Relaxed point defects in IrMg2NiO6 (R3)

Each is one defect in a periodic cell, named by the atoms that it adds and removes. Nearby atoms may have rearranged, and its site needn't be the most stable one. Unless it was free, the lattice is the bulk crystal's, which may come from another functional.

One O vacancy (Ir8Mg16Ni8O47, net moment 6 μB), relaxed in r2SCAN:
79
Lattice="5.0733 8.7873 0 5.0733 -8.7873 0 0 23.4327 -9.06" pbc="T T T"
Mg 5.05 26.36 -8.753
Mg 5.113 17.578 -8.745
Mg 2.539 21.994 -8.743
Mg 7.626 21.978 -8.731
O 5.771 21.963 -7.984
O 5.756 13.131 -7.93
O 3.428 14.821 -7.927
O 6.057 15.995 -7.937
O 3.259 17.522 -7.936
O 8.282 17.529 -7.928
O 0.746 19.233 -7.85
O 5.903 19.208 -7.863
O 3.55 20.383 -7.924
O 8.554 20.383 -7.913
O 3.428 23.62 -7.945
O 6.072 24.824 -7.934
Ir 2.492 19.046 -7.103
Ir 5.085 14.65 -6.965
Ir 5.085 23.476 -6.981
Ir 7.605 19.031 -6.939
Mg 5.168 20.653 -6.598
Mg 2.557 16.113 -6.486
Mg 7.611 16.11 -6.498
Mg 5.059 11.735 -6.441
O 4.373 7.222 -5.71
O 4.035 10.191 -5.674
O 1.807 11.59 -5.678
O 6.94 11.584 -5.729
O 4.254 13.381 -5.691
O 1.516 14.6 -5.71
O 6.594 14.585 -5.697
O 4.39 16.014 -5.699
O 6.785 17.736 -5.679
O 1.782 17.791 -5.726
O 4.274 22.165 -5.723
Ni 5.077 8.782 -4.78
Ni 2.526 13.188 -4.762
Ni 7.623 13.176 -4.793
Ni 5.153 17.452 -4.663
Mg 5.074 5.859 -4.212
Mg 2.537 10.251 -4.182
Mg 7.484 10.254 -4.179
Mg 5.075 14.605 -4.197
O 8.591 8.691 -3.461
O 8.529 11.823 -3.496
O 5.752 1.385 -3.428
O 6.043 4.278 -3.406
O 3.227 5.79 -3.405
O 8.292 5.813 -3.405
O 5.96 7.494 -3.416
O 3.493 8.645 -3.408
O 5.698 10.181 -3.401
O 3.404 11.893 -3.398
O 6.055 13.038 -3.413
O 0.867 7.434 -3.348
Ir 5.08 2.923 -2.445
Ir 2.55 7.302 -2.421
Ir 7.618 7.335 -2.447
Ir 5.053 11.718 -2.429
Mg 2.544 4.372 -1.999
Mg 7.601 4.404 -1.969
Mg 5.07 8.784 -1.968
Mg 5.08 0.008 -1.941
O 4.367 -4.509 -1.171
O 4.05 -1.514 -1.177
O 1.838 -0.107 -1.188
O 6.918 -0.124 -1.173
O 9.332 1.644 -1.165
O 4.26 1.652 -1.179
O 1.519 2.866 -1.182
O 6.591 2.874 -1.159
O 4.364 4.271 -1.188
O 1.748 6.017 -1.164
O 6.808 6.054 -1.16
O 4.063 7.258 -1.163
Ni 5.082 -2.923 -0.268
Ni 2.536 1.469 -0.242
Ni 7.625 1.461 -0.236
Ni 5.067 5.86 -0.235
